Relaxed point defects in LuTaO4 (P2/c)

Each is one defect in a periodic cell, named by the atoms that it adds and removes. Nearby atoms may have rearranged, and its site needn't be the most stable one. Unless it was free, the lattice is the bulk crystal's, which may come from another functional.

Ru in place of one Ta atom (Lu16O64RuTa15, charge -3), loosely relaxed in r2SCAN:
96
Lattice="0 10.8529 0 -10.1082 5.4265 0.0358 -1.0641 5.4265 10.4102" pbc="T T T"
O -8.788 13.233 0.032
O -3.746 2.332 0.062
O -3.676 7.756 0.058
O -3.903 4.982 0.531
O -8.916 10.384 0.5
O -3.817 10.4 0.497
O -8.905 15.858 0.542
Ta -2.708 3.78 1.321
Lu -5.245 6.733 1.287
Ru -7.713 8.89 1.331
Ta -2.61 9.208 1.298
Lu -10.135 11.958 1.31
Lu -5.295 11.96 1.342
Ta -7.714 14.648 1.326
Lu -10.184 6.733 1.36
O -6.525 5.008 2.11
O -1.503 4.974 2.121
O -1.416 10.41 2.086
O -6.511 10.388 2.156
O -1.644 2.328 2.559
O -1.573 7.757 2.557
O -6.639 13.235 2.622
O -8.992 13.936 2.637
O -3.889 8.575 2.66
O -3.947 14.002 2.716
O -6.49 7.767 2.754
O -9.057 8.58 2.916
O -4.131 5.935 3.096
O -4.115 11.317 3.114
O -9.157 16.723 3.134
O -9.225 11.337 3.198
Lu -5.529 9.598 3.842
Lu -0.433 4.226 3.93
Ta -2.908 7.109 3.891
Ta -7.993 7.16 3.876
Ta -7.947 12.486 3.911
Ta -2.933 12.511 3.904
Lu -10.484 15.024 3.915
Lu -5.493 15.094 3.915
O -6.809 5.881 4.733
O -1.742 5.915 4.745
O -1.715 11.312 4.681
O -6.795 11.297 4.772
O -1.877 8.547 5.166
O -9.272 13.178 5.223
O -6.929 13.936 5.174
O -1.874 13.931 5.203
O -4.196 7.723 5.263
O -6.915 8.5 5.261
O -4.215 13.16 5.264
O -9.223 7.685 5.377
O -4.389 10.375 5.709
O -9.478 15.776 5.731
O -4.397 15.802 5.713
O -9.454 10.374 5.763
Lu -5.757 6.682 6.482
Ta -3.192 9.189 6.515
Lu -5.711 12.06 6.532
Lu -0.671 12.061 6.496
Ta -8.239 14.598 6.507
Ta -3.193 14.612 6.515
Ta -8.254 9.17 6.557
Lu -10.736 12.109 6.581
O -1.989 4.949 7.315
O -7.015 10.348 7.333
O -1.995 10.376 7.32
O -7.038 15.798 7.303
O -7.27 13.109 7.684
O -7.221 7.749 7.84
O -2.19 7.721 7.765
O -2.17 13.16 7.765
O -9.578 13.924 7.801
O -4.509 13.931 7.83
O -4.504 8.548 7.865
O -9.564 19.359 7.891
O -9.686 11.303 8.331
O -4.669 11.311 8.349
O -9.697 16.721 8.293
O -4.645 16.767 8.286
Ta -3.477 7.107 9.138
Lu -6.008 9.595 9.149
Ta -3.451 12.509 9.125
Lu -5.953 15.076 9.104
Lu -11.003 20.515 9.149
Ta -8.499 12.579 9.18
Lu -10.963 15.021 9.223
Ta -8.545 17.91 9.153
O -2.253 5.93 9.93
O -7.336 11.291 9.928
O -2.268 11.312 9.913
O -7.268 16.76 9.866
O -7.436 13.996 10.153
O -9.992 13.191 10.311
O -2.433 13.995 10.318
O -2.488 8.568 10.374
O -7.498 19.358 10.429

Ru in place of one Ta atom (Lu16O64RuTa15, charge -1, atomic moments summing to 1.9 μB), loosely relaxed in r2SCAN:
96
Lattice="0 10.8529 0 -10.1082 5.4265 0.0358 -1.0641 5.4265 10.4102" pbc="T T T"
O -1.358 3.077 0.01
O -6.405 13.919 0.031
O -3.86 4.981 0.51
O -8.914 10.402 0.522
O -3.836 10.404 0.497
O -8.909 15.834 0.536
Ta -2.673 3.777 1.314
Lu -10.227 6.703 1.346
Lu -5.199 6.703 1.308
Ru -7.714 9.123 1.327
Ta -2.647 9.203 1.304
Lu -10.202 12.059 1.34
Lu -5.226 12.059 1.314
Ta -7.713 14.633 1.327
O -6.519 4.981 2.118
O -1.483 4.977 2.121
O -6.512 10.401 2.132
O -1.46 10.406 2.108
O -1.626 2.341 2.607
O -6.658 7.769 2.626
O -1.602 7.776 2.607
O -3.961 8.505 2.608
O -6.659 13.214 2.639
O -9.021 13.92 2.625
O -3.969 13.94 2.632
O -9.057 8.518 2.683
O -4.125 5.883 3.106
O -4.127 11.296 3.106
O -9.173 16.723 3.132
O -9.201 11.311 3.168
Lu -0.401 4.176 3.911
Ta -7.993 7.103 3.915
Ta -2.922 7.073 3.908
Lu -5.492 9.592 3.875
Lu -0.4 9.592 3.896
Ta -7.972 12.49 3.93
Ta -2.937 12.493 3.91
Lu -5.461 15.038 3.916
O -6.783 5.891 4.712
O -1.741 5.873 4.727
O -1.735 11.295 4.71
O -6.793 11.292 4.751
O -9.298 7.779 5.25
O -4.225 7.761 5.221
O -6.934 8.498 5.24
O -1.875 8.508 5.209
O -9.287 13.205 5.23
O -4.239 13.192 5.22
O -6.935 13.932 5.223
O -1.883 13.921 5.214
O -9.445 10.41 5.749
O -4.389 10.397 5.704
O -9.443 15.83 5.724
O -4.39 15.825 5.712
Lu -5.721 6.686 6.513
Ta -8.248 9.207 6.54
Ta -3.192 9.208 6.514
Lu -5.711 12.097 6.526
Lu -0.672 12.097 6.503
Ta -8.244 14.634 6.525
Ta -3.192 14.63 6.514
Lu -10.77 12.111 6.552
O -1.994 4.971 7.318
O -7.049 10.403 7.341
O -1.995 10.396 7.324
O -7.047 15.837 7.315
O -7.206 7.778 7.834
O -2.161 7.758 7.805
O -4.508 8.508 7.82
O -7.196 13.204 7.814
O -2.147 13.19 7.806
O -9.558 13.926 7.826
O -4.5 13.922 7.815
O -9.557 19.36 7.844
O -4.648 11.294 8.319
O -9.699 16.719 8.315
O -4.644 16.726 8.304
O -9.708 11.317 8.353
Ta -3.462 7.073 9.12
Lu -5.984 9.592 9.133
Ta -3.447 12.492 9.118
Lu -5.984 15.029 9.119
Ta -8.52 17.916 9.135
Ta -8.499 12.529 9.15
Lu -11.002 15.018 9.191
Lu -11.032 20.464 9.15
O -2.259 5.882 9.923
O -7.319 11.296 9.934
O -2.257 11.295 9.923
O -7.291 16.738 9.896
O -4.782 7.777 10.421
O -9.836 13.196 10.437
O -4.758 13.195 10.42
O -7.435 13.944 10.383
O -2.414 13.938 10.398
O -9.834 18.641 10.426

Ru in place of one Ta atom (Lu16O64RuTa15, charge -2, atomic moments summing to 1 μB), relaxed in r2SCAN:
96
Lattice="0 10.8529 0 -10.1082 5.4265 0.0358 -1.0641 5.4265 10.4102" pbc="T T T"
O -3.721 2.349 0.028
O -3.687 7.76 0.031
O -6.415 13.903 0.05
O -3.876 4.983 0.525
O -3.841 10.399 0.507
O -8.867 10.524 0.454
O -8.901 15.868 0.543
Ta -2.68 3.779 1.312
Lu -5.232 6.735 1.301
Ru -7.714 9.129 1.327
Ta -2.639 9.205 1.307
Lu -10.173 12.042 1.324
Lu -5.257 12.042 1.329
Ta -7.713 14.651 1.327
Lu -10.195 6.734 1.352
O -6.527 5.016 2.111
O -1.477 4.971 2.111
O -1.442 10.41 2.093
O -6.556 10.52 2.195
O -1.633 2.332 2.587
O -1.598 7.776 2.592
O -3.946 8.531 2.633
O -9.01 13.905 2.607
O -6.62 7.803 2.681
O -9.068 8.479 2.72
O -6.631 13.273 2.658
O -3.954 13.964 2.664
O -4.135 5.903 3.1
O -4.121 11.302 3.109
O -9.157 16.705 3.132
O -9.216 11.307 3.178
Lu -5.539 9.605 3.837
Ta -7.996 7.112 3.917
Ta -2.919 7.078 3.905
Lu -10.503 9.596 3.937
Ta -7.942 12.463 3.906
Ta -2.933 12.494 3.905
Lu -10.499 15.003 3.908
Lu -5.477 15.057 3.905
O -6.782 5.887 4.718
O -1.739 5.87 4.717
O -1.728 11.286 4.691
O -6.803 11.285 4.798
O -1.869 8.512 5.19
O -9.264 13.168 5.215
O -4.225 13.159 5.245
O -6.928 13.926 5.202
O -1.881 13.917 5.201
O -9.285 7.741 5.286
O -4.197 7.71 5.262
O -6.93 8.488 5.262
O -4.396 10.363 5.703
O -9.447 15.797 5.704
O -4.397 15.798 5.717
O -9.451 10.375 5.756
Lu -5.733 6.671 6.52
Ta -3.192 9.184 6.515
Lu -10.758 12.096 6.544
Lu -5.701 12.066 6.539
Lu -0.682 12.066 6.489
Ta -8.242 14.609 6.505
Ta -3.192 14.61 6.515
Ta -8.251 9.182 6.56
O -1.986 4.944 7.312
O -1.989 10.363 7.326
O -7.04 15.801 7.308
O -7.044 10.37 7.36
O -7.229 7.741 7.85
O -2.188 7.708 7.765
O -4.513 8.514 7.841
O -7.208 13.166 7.777
O -2.16 13.159 7.784
O -9.562 13.915 7.805
O -4.502 13.919 7.83
O -9.564 19.353 7.865
O -9.71 11.313 8.347
O -4.656 11.286 8.338
O -9.689 16.711 8.264
O -4.645 16.724 8.313
Ta -3.464 7.077 9.125
Ta -8.496 12.538 9.148
Ta -3.451 12.493 9.124
Lu -5.99 15.022 9.129
Lu -5.994 9.576 9.158
Lu -10.955 15.031 9.227
Ta -8.551 17.887 9.159
Lu -11.016 20.483 9.161
O -2.249 5.901 9.929
O -7.336 11.277 9.934
O -2.264 11.299 9.92
O -7.274 16.732 9.885
O -7.423 13.904 10.347
O -2.434 8.527 10.399
O -9.872 13.23 10.384
O -2.426 13.959 10.37
O -9.861 18.7 10.406

Ru in place of one Ta atom (Lu32O128RuTa31, charge +1, atomic moments summing to 1.8 μB), relaxed in r2SCAN:
192
Lattice="-9.044 0 -10.3744 10.1082 -10.8529 -0.0358 -10.1082 -10.8529 0.0358" pbc="T T T"
O -7.673 -19.354 -10.354
O -10.372 -18.649 -10.351
O -7.692 -13.945 -10.376
O -5.335 -13.209 -10.379
O -10.401 -7.786 -10.353
O -5.334 -7.789 -10.374
O -10.392 -2.366 -10.352
O -15.44 -13.211 -10.338
O -10.379 -13.218 -10.347
O -15.464 -7.767 -10.279
O -7.731 -16.774 -9.862
O -12.879 -16.721 -9.874
O -17.948 -11.296 -9.854
O -12.894 -11.296 -9.871
O -7.844 -11.302 -9.89
O -2.785 -11.293 -9.906
O -12.913 -5.863 -9.853
O -7.843 -5.87 -9.885
Ru -6.65 -18.001 -9.081
Lu -4.111 -14.989 -9.118
Ta -11.701 -12.496 -9.065
Ta -6.65 -12.496 -9.082
Ta -1.599 -12.496 -9.099
Lu -9.177 -9.597 -9.073
Lu -4.124 -9.597 -9.09
Lu 0.911 -9.614 -9.119
Ta -11.713 -7.071 -9.062
Ta -6.65 -7.07 -9.083
Ta -1.588 -7.071 -9.102
Lu -9.181 -4.171 -9.07
Lu -4.12 -4.172 -9.094
Ta -6.65 -1.646 -9.082
Lu -9.189 -14.99 -9.047
Lu -14.212 -9.615 -9.045
O -5.57 -16.774 -8.301
O -10.496 -16.717 -8.275
O -10.515 -11.293 -8.258
O -5.457 -11.302 -8.274
O -0.407 -11.296 -8.293
O -10.529 -5.867 -8.254
O -5.458 -5.87 -8.28
O -15.568 -11.296 -8.238
O -5.628 -19.354 -7.81
O -7.944 -18.62 -7.848
O -5.608 -13.945 -7.789
O -0.56 -13.928 -7.786
O -13.016 -13.22 -7.777
O -7.965 -13.209 -7.785
O -2.921 -13.218 -7.818
O -10.666 -8.494 -7.753
O -5.6 -8.496 -7.764
O -0.525 -8.484 -7.779
O -13.037 -7.796 -7.777
O -7.967 -7.789 -7.79
O -2.9 -7.786 -7.811
O -5.603 -3.073 -7.772
O -7.968 -2.358 -7.79
O -10.652 -13.919 -7.749
O -8.125 -15.828 -7.282
O -3.099 -15.842 -7.31
O -13.159 -10.424 -7.261
O -8.107 -10.414 -7.281
O -3.047 -10.413 -7.301
O 1.992 -10.396 -7.326
O -8.114 -4.99 -7.279
O -3.047 -4.993 -7.304
Ta -6.906 -20.084 -6.478
Lu -4.381 -17.554 -6.47
Lu -9.46 -17.51 -6.464
Ta -1.878 -14.654 -6.503
Ta -11.976 -14.639 -6.461
Ta -6.92 -14.638 -6.483
Lu -14.493 -12.128 -6.454
Lu -9.443 -12.111 -6.465
Lu -4.383 -12.11 -6.483
Lu 0.658 -12.12 -6.502
Ta -11.97 -9.217 -6.461
Ta -6.916 -9.215 -6.474
Ta -1.857 -9.21 -6.496
Lu -9.444 -6.687 -6.469
Lu -4.39 -6.69 -6.486
Ta -6.92 -3.788 -6.479
O -5.718 -15.854 -5.708
O -0.688 -15.849 -5.69
O -10.781 -10.417 -5.656
O -5.725 -10.416 -5.669
O -0.67 -10.415 -5.694
O 4.393 -10.415 -5.718
O -5.729 -4.99 -5.675
O -0.668 -4.991 -5.698
O 1.87 -8.478 -5.27
O -3.184 -19.342 -5.213
O -5.867 -18.649 -5.182
O -8.232 -13.919 -5.187
O -3.182 -13.925 -5.211
O 1.873 -13.924 -5.221
O -5.867 -13.222 -5.172
O -0.821 -13.224 -5.19
O -8.23 -8.493 -5.18
O -3.173 -8.497 -5.206
O -0.811 -7.778 -5.185
O -3.181 -3.067 -5.211
O -5.87 -2.359 -5.169
O -10.925 -13.216 -5.148
O -10.924 -7.794 -5.147
O -5.867 -7.79 -5.149
O -8.37 -16.714 -4.686
O -3.32 -16.726 -4.704
O -13.427 -11.292 -4.666
O -8.374 -11.292 -4.674
O -3.32 -11.295 -4.693
O 1.744 -11.288 -4.725
O -8.379 -5.871 -4.667
O -3.319 -5.863 -4.699
Ta -2.127 -17.925 -3.895
Lu -4.653 -15.025 -3.889
Lu 0.396 -15.025 -3.901
Ta -7.181 -12.498 -3.878
Ta -2.128 -12.498 -3.895
Ta 2.925 -12.497 -3.912
Lu -9.714 -9.599 -3.874
Lu -4.656 -9.592 -3.878
Lu 0.4 -9.592 -3.91
Lu 5.458 -9.598 -3.916
Ta -7.183 -7.068 -3.866
Ta -2.129 -7.064 -3.895
Ta 2.927 -7.068 -3.923
Lu -4.657 -4.165 -3.889
Lu 0.401 -4.165 -3.9
Ta -2.128 -1.638 -3.895
O -5.985 -16.724 -3.087
O -0.935 -16.726 -3.085
O -11.045 -11.292 -3.052
O -6 -11.289 -3.065
O -0.936 -11.295 -3.096
O 4.117 -11.292 -3.116
O -5.995 -5.861 -3.068
O -0.938 -5.863 -3.09
O -1.072 -19.342 -2.576
O -3.44 -18.648 -2.607
O -6.129 -13.924 -2.569
O -1.074 -13.924 -2.579
O 3.976 -13.919 -2.603
O -8.494 -13.213 -2.585
O -3.435 -13.224 -2.599
O 1.611 -13.222 -2.619
O -1.084 -8.497 -2.584
O 3.974 -8.493 -2.609
O -8.497 -7.795 -2.571
O -3.446 -7.778 -2.604
O 1.61 -7.79 -2.64
O -1.075 -3.067 -2.579
O -3.44 -2.363 -2.606
O -6.126 -8.478 -2.519
O 1.462 -15.854 -2.082
O -3.567 -15.849 -2.1
O -8.649 -10.415 -2.072
O -3.586 -10.415 -2.096
O 1.469 -10.416 -2.121
O 6.525 -10.418 -2.134
O -3.588 -4.991 -2.091
O 1.474 -4.991 -2.115
Ta -2.394 -20.07 -1.293
Lu 0.126 -17.553 -1.318
Lu -4.919 -17.54 -1.286
Ta -2.377 -14.653 -1.287
Ta -7.444 -14.642 -1.275
Ta 2.665 -14.638 -1.307
Lu -9.978 -12.129 -1.264
Lu -4.915 -12.12 -1.288
Lu 0.128 -12.11 -1.307
Lu 5.187 -12.112 -1.325
Ta -7.459 -9.231 -1.276
Ta -2.4 -9.21 -1.293
Ta 2.66 -9.215 -1.315
Lu -4.906 -6.657 -1.289
Lu 0.132 -6.69 -1.304
Ta -2.388 -3.786 -1.293
O -1.157 -15.842 -0.48
O 3.869 -15.828 -0.507
O -6.249 -10.396 -0.464
O -1.209 -10.413 -0.489
O 3.851 -10.414 -0.508
O 8.903 -10.424 -0.529
O -1.209 -4.993 -0.486
O 3.858 -4.99 -0.511
O -3.696 -13.928 -0.004
O 6.396 -13.919 -0.041
O -3.732 -8.484 -0.01
O 1.343 -8.496 -0.026
O 6.41 -8.495 -0.036
O 1.348 -3.073 -0.018

Ru in place of one Ta atom (Lu32O128RuTa31, charge +3), relaxed in r2SCAN:
192
Lattice="-9.044 0 -10.3744 10.1082 -10.8529 -0.0358 -10.1082 -10.8529 0.0358" pbc="T T T"
O -5.327 -7.798 -10.376
O -10.328 -18.674 -10.337
O -7.677 -13.99 -10.345
O -15.439 -13.215 -10.343
O -10.367 -13.232 -10.331
O -10.418 -7.788 -10.345
O -15.497 -7.692 -10.305
O -10.394 -2.383 -10.346
O -7.592 -19.435 -10.242
O -12.867 -16.73 -9.886
O -17.95 -11.316 -9.862
O -12.883 -11.311 -9.878
O -7.848 -11.318 -9.892
O -2.785 -11.294 -9.911
O -7.844 -5.879 -9.881
O -7.73 -16.873 -9.814
O -12.923 -5.862 -9.844
Ru -6.65 -18.058 -9.082
Lu -4.072 -14.96 -9.131
Ta -11.691 -12.505 -9.059
Ta -6.65 -12.504 -9.082
Ta -1.61 -12.505 -9.105
Lu 0.859 -9.671 -9.13
Lu -9.172 -9.603 -9.071
Lu -4.129 -9.604 -9.092
Ta -11.721 -7.078 -9.057
Ta -6.65 -7.082 -9.083
Ta -1.58 -7.077 -9.107
Lu -9.182 -4.186 -9.067
Lu -4.119 -4.186 -9.096
Ta -6.651 -1.666 -9.083
Lu -9.23 -14.958 -9.033
Lu -14.159 -9.673 -9.038
O -5.569 -16.875 -8.348
O -10.486 -16.714 -8.284
O -10.516 -11.294 -8.254
O -5.451 -11.32 -8.273
O -0.418 -11.31 -8.288
O -5.458 -5.88 -8.284
O -15.567 -11.316 -8.234
O -10.542 -5.878 -8.242
O -5.714 -19.44 -7.929
O -7.913 -18.545 -7.825
O -5.625 -13.992 -7.821
O -0.565 -13.933 -7.782
O -13.016 -13.236 -7.782
O -7.961 -13.205 -7.772
O -2.935 -13.233 -7.834
O -10.694 -8.502 -7.753
O -5.6 -8.502 -7.754
O -0.503 -8.478 -7.767
O -13.082 -7.822 -7.792
O -7.973 -7.798 -7.789
O -2.883 -7.789 -7.819
O -5.604 -3.088 -7.773
O -7.969 -2.361 -7.786
O -10.656 -13.91 -7.731
O -8.106 -15.839 -7.32
O -3.102 -15.845 -7.31
O -8.109 -10.415 -7.273
O -3.042 -10.416 -7.303
O 1.972 -10.388 -7.346
O -8.123 -4.996 -7.267
O -3.044 -5.007 -7.307
O -13.15 -10.451 -7.25
Ta -6.923 -20.12 -6.465
Ta -1.871 -14.659 -6.498
Ta -11.992 -14.642 -6.455
Ta -6.929 -14.633 -6.487
Lu -14.491 -12.156 -6.452
Lu -9.445 -12.114 -6.456
Lu -4.375 -12.106 -6.476
Lu 0.649 -12.134 -6.494
Ta -11.971 -9.232 -6.454
Ta -6.92 -9.217 -6.465
Ta -1.855 -9.212 -6.495
Lu -9.435 -6.687 -6.461
Lu -4.395 -6.698 -6.487
Ta -6.921 -3.794 -6.477
Lu -9.491 -17.495 -6.449
Lu -4.323 -17.536 -6.412
O -5.703 -15.862 -5.751
O -0.693 -15.859 -5.681
O -5.729 -10.423 -5.666
O -0.67 -10.42 -5.693
O 4.398 -10.42 -5.721
O -5.737 -5 -5.671
O -0.669 -4.988 -5.699
O -10.786 -10.426 -5.649
O 1.863 -8.481 -5.282
O -3.196 -19.321 -5.225
O -5.883 -18.64 -5.243
O -8.238 -13.92 -5.192
O -3.181 -13.918 -5.221
O 1.871 -13.924 -5.217
O -5.866 -13.231 -5.178
O -0.818 -13.233 -5.183
O -8.231 -8.494 -5.161
O -3.171 -8.495 -5.213
O -0.809 -7.786 -5.178
O -3.195 -3.062 -5.22
O -5.876 -2.366 -5.165
O -10.93 -13.223 -5.139
O -10.926 -7.811 -5.137
O -5.868 -7.792 -5.131
O -8.358 -16.704 -4.7
O -3.306 -16.709 -4.69
O -13.423 -11.286 -4.672
O -8.377 -11.296 -4.666
O -3.321 -11.295 -4.69
O 1.762 -11.279 -4.743
O -3.318 -5.861 -4.702
O -8.392 -5.877 -4.638
Ta -2.127 -17.938 -3.894
Lu -4.655 -15.012 -3.892
Lu 0.4 -15.013 -3.897
Ta -7.179 -12.502 -3.879
Ta -2.128 -12.498 -3.895
Ta 2.922 -12.501 -3.911
Lu -9.718 -9.612 -3.881
Lu -4.649 -9.593 -3.885
Lu 0.394 -9.593 -3.904
Lu 5.462 -9.612 -3.91
Ta -7.184 -7.07 -3.851
Ta -2.129 -7.062 -3.895
Ta 2.928 -7.07 -3.941
Lu -4.658 -4.166 -3.894
Lu 0.402 -4.166 -3.895
Ta -2.129 -1.635 -3.895
O -5.972 -16.73 -3.117
O -0.949 -16.71 -3.098
O -6.017 -11.28 -3.05
O -0.934 -11.294 -3.1
O 4.121 -11.296 -3.125
O -6.007 -5.851 -3.054
O -0.939 -5.861 -3.089
O -11.051 -11.286 -3.048
O 1.611 -7.791 -2.659
O -1.06 -19.32 -2.565
O -3.438 -18.663 -2.617
O -6.127 -13.925 -2.573
O -1.074 -13.918 -2.569
O 3.98 -13.92 -2.599
O -8.489 -13.219 -2.588
O -3.437 -13.233 -2.608
O 1.61 -13.23 -2.612
O -1.084 -8.495 -2.578
O 3.975 -8.494 -2.631
O -3.447 -7.785 -2.612
O -1.062 -3.062 -2.57
O -3.435 -2.37 -2.615
O -6.119 -8.482 -2.509
O -8.482 -7.787 -2.514
O -3.563 -15.859 -2.109
O -8.654 -10.421 -2.071
O -3.586 -10.419 -2.096
O 1.475 -10.423 -2.125
O 6.529 -10.426 -2.141
O -3.588 -4.988 -2.091
O 1.479 -5 -2.118
O 1.447 -15.862 -2.039
Lu 0.069 -17.538 -1.376
Ta -2.395 -20.084 -1.3
Lu -4.929 -17.54 -1.294
Ta -2.384 -14.659 -1.292
Ta -7.444 -14.648 -1.278
Ta 2.674 -14.634 -1.303
Lu -9.985 -12.157 -1.269
Lu -4.905 -12.135 -1.298
Lu 0.12 -12.106 -1.313
Lu 5.187 -12.113 -1.334
Ta -7.443 -9.266 -1.291
Ta -2.4 -9.212 -1.295
Ta 2.664 -9.217 -1.325
Lu 0.136 -6.697 -1.304
Lu -4.873 -6.642 -1.304
Ta -2.373 -3.789 -1.298
O -1.153 -15.844 -0.479
O 3.849 -15.84 -0.469
O 8.894 -10.451 -0.541
O -1.212 -10.414 -0.486
O 3.853 -10.414 -0.517
O -1.213 -5.006 -0.483
O 3.866 -4.996 -0.524
O -6.23 -10.388 -0.445
O 6.399 -13.91 -0.059
O -3.691 -13.933 -0.009
O 3.705 -13.205 -0.018
O -3.753 -8.478 -0.023
O 1.343 -8.502 -0.037
O 6.438 -8.502 -0.037
O 1.348 -3.088 -0.016

Ru in place of one Ta atom (Lu32O128RuTa31, atomic moments summing to 2.8 μB), relaxed in r2SCAN:
192
Lattice="-9.044 0 -10.3744 10.1082 -10.8529 -0.0358 -10.1082 -10.8529 0.0358" pbc="T T T"
O -10.38 -18.643 -10.35
O -10.383 -13.213 -10.356
O -5.338 -13.201 -10.38
O -10.39 -7.783 -10.351
O -5.334 -7.782 -10.373
O -10.391 -2.357 -10.351
O -7.669 -19.376 -10.326
O -15.44 -13.208 -10.341
O -7.785 -16.779 -9.874
O -12.889 -16.717 -9.871
O -12.886 -11.296 -9.873
O -7.843 -11.295 -9.888
O -2.79 -11.292 -9.906
O -12.891 -5.861 -9.869
O -7.843 -5.865 -9.884
O -17.957 -11.301 -9.84
Ru -6.65 -18.029 -9.082
Lu -9.162 -15.031 -9.058
Lu -4.138 -15.03 -9.108
Ta -11.696 -12.497 -9.066
Ta -6.65 -12.493 -9.082
Ta -1.604 -12.497 -9.099
Lu -14.214 -9.601 -9.058
Lu -9.178 -9.593 -9.071
Lu -4.123 -9.592 -9.092
Lu 0.913 -9.601 -9.107
Ta -11.708 -7.067 -9.064
Ta -6.65 -7.066 -9.082
Ta -1.593 -7.068 -9.1
Lu -9.18 -4.165 -9.071
Lu -4.121 -4.166 -9.093
Ta -6.65 -1.645 -9.082
O -5.514 -16.78 -8.29
O -10.517 -16.714 -8.26
O -15.56 -11.301 -8.253
O -10.512 -11.292 -8.258
O -5.458 -11.295 -8.276
O -0.415 -11.296 -8.291
O -10.521 -5.864 -8.257
O -5.459 -5.865 -8.28
O -5.632 -19.377 -7.838
O -10.651 -13.921 -7.753
O -5.608 -13.935 -7.784
O -0.557 -13.926 -7.786
O -13.017 -13.21 -7.778
O -7.963 -13.201 -7.785
O -2.918 -13.213 -7.809
O -5.602 -8.493 -7.772
O -0.547 -8.491 -7.784
O -13.028 -7.79 -7.778
O -7.966 -7.782 -7.791
O -2.911 -7.783 -7.813
O -5.603 -3.07 -7.772
O -7.968 -2.355 -7.787
O -7.963 -18.575 -7.719
O -10.658 -8.492 -7.75
O -8.139 -15.809 -7.257
O -3.081 -15.841 -7.308
O -13.156 -10.414 -7.268
O -8.108 -10.408 -7.281
O -3.054 -10.411 -7.302
O 1.979 -10.397 -7.315
O -8.111 -4.985 -7.282
O -3.052 -4.983 -7.302
Ta -6.939 -20.044 -6.487
Lu -9.452 -17.516 -6.457
Lu -4.403 -17.54 -6.496
Ta -11.973 -14.631 -6.463
Ta -6.92 -14.634 -6.478
Ta -1.876 -14.648 -6.502
Lu -14.499 -12.106 -6.458
Lu -9.44 -12.106 -6.465
Lu -4.388 -12.11 -6.488
Lu 0.656 -12.115 -6.503
Ta -11.97 -9.21 -6.458
Ta -6.917 -9.208 -6.478
Ta -1.864 -9.21 -6.496
Lu -9.445 -6.684 -6.47
Lu -4.389 -6.682 -6.491
Ta -6.92 -3.783 -6.48
O -5.723 -15.838 -5.683
O -0.683 -15.844 -5.694
O -10.779 -10.409 -5.652
O -5.725 -10.41 -5.676
O -0.677 -10.413 -5.689
O 4.387 -10.389 -5.735
O -5.725 -4.981 -5.679
O -0.68 -4.976 -5.682
O -3.18 -19.343 -5.21
O -5.877 -18.63 -5.183
O -8.232 -13.909 -5.18
O -3.181 -13.922 -5.21
O 1.874 -13.92 -5.223
O -5.866 -13.208 -5.17
O -0.819 -13.218 -5.187
O -8.231 -8.491 -5.184
O -3.18 -8.49 -5.21
O 1.868 -8.493 -5.208
O -5.869 -7.779 -5.173
O -0.817 -7.784 -5.182
O -3.179 -3.057 -5.21
O -5.872 -2.349 -5.174
O -10.924 -13.203 -5.149
O -10.922 -7.783 -5.147
O -8.374 -16.709 -4.668
O -3.32 -16.718 -4.705
O -13.429 -11.285 -4.667
O -8.372 -11.284 -4.672
O -3.318 -11.295 -4.7
O 1.728 -11.292 -4.718
O -8.378 -5.866 -4.679
O -3.32 -5.861 -4.702
Ta -2.128 -17.914 -3.895
Lu -4.653 -15.022 -3.886
Lu 0.396 -15.023 -3.903
Ta -7.18 -12.49 -3.876
Ta -2.128 -12.496 -3.895
Ta 2.923 -12.49 -3.915
Lu -9.706 -9.59 -3.859
Lu -4.652 -9.594 -3.889
Lu 0.395 -9.593 -3.9
Lu 5.448 -9.59 -3.931
Ta -7.181 -7.064 -3.877
Ta -2.129 -7.06 -3.895
Ta 2.924 -7.064 -3.912
Lu -4.655 -4.156 -3.891
Lu 0.398 -4.157 -3.898
Ta -2.129 -1.63 -3.895
O -5.987 -16.718 -3.075
O -0.936 -16.718 -3.084
O -11.045 -11.285 -3.052
O -5.985 -11.293 -3.072
O -0.939 -11.294 -3.09
O 4.114 -11.284 -3.117
O -5.991 -5.856 -3.086
O -0.937 -5.861 -3.087
O -1.077 -19.343 -2.58
O -3.442 -18.637 -2.608
O -6.131 -13.92 -2.567
O -1.075 -13.922 -2.58
O 3.975 -13.909 -2.611
O -8.493 -13.203 -2.58
O -3.438 -13.218 -2.603
O 1.61 -13.208 -2.62
O -6.124 -8.493 -2.582
O -1.077 -8.49 -2.58
O 3.975 -8.49 -2.605
O -8.488 -7.777 -2.57
O -3.439 -7.784 -2.608
O 1.612 -7.778 -2.617
O -1.077 -3.057 -2.58
O -3.441 -2.35 -2.605
O -3.573 -15.844 -2.096
O 1.467 -15.838 -2.107
O -8.643 -10.388 -2.055
O -3.579 -10.414 -2.101
O 1.469 -10.41 -2.114
O 6.522 -10.409 -2.138
O -3.576 -4.976 -2.108
O 1.469 -4.981 -2.111
Ta -2.395 -20.063 -1.296
Lu -4.918 -17.538 -1.284
Lu 0.147 -17.54 -1.292
Ta -7.445 -14.636 -1.274
Ta -2.381 -14.648 -1.288
Ta 2.663 -14.634 -1.313
Lu -9.973 -12.106 -1.261
Lu -4.913 -12.115 -1.287
Lu 0.132 -12.11 -1.303
Lu 5.183 -12.106 -1.325
Ta -7.426 -9.191 -1.268
Ta -2.393 -9.21 -1.294
Ta 2.66 -9.208 -1.312
Lu -4.912 -6.663 -1.297
Lu 0.132 -6.682 -1.299
Ta -2.391 -3.778 -1.292
O -1.176 -15.842 -0.482
O 3.883 -15.809 -0.534
O -6.236 -10.397 -0.475
O -1.202 -10.411 -0.488
O 3.852 -10.408 -0.508
O 8.9 -10.414 -0.523
O -1.204 -4.983 -0.487
O 3.855 -4.985 -0.508
O -3.7 -13.926 -0.003
O 1.351 -13.934 -0.007
O 6.395 -13.921 -0.037
O -3.71 -8.491 -0.006
O 1.345 -8.493 -0.018
O 6.402 -8.492 -0.04
O -6.401 -7.722 -0.035
O 1.347 -3.07 -0.017
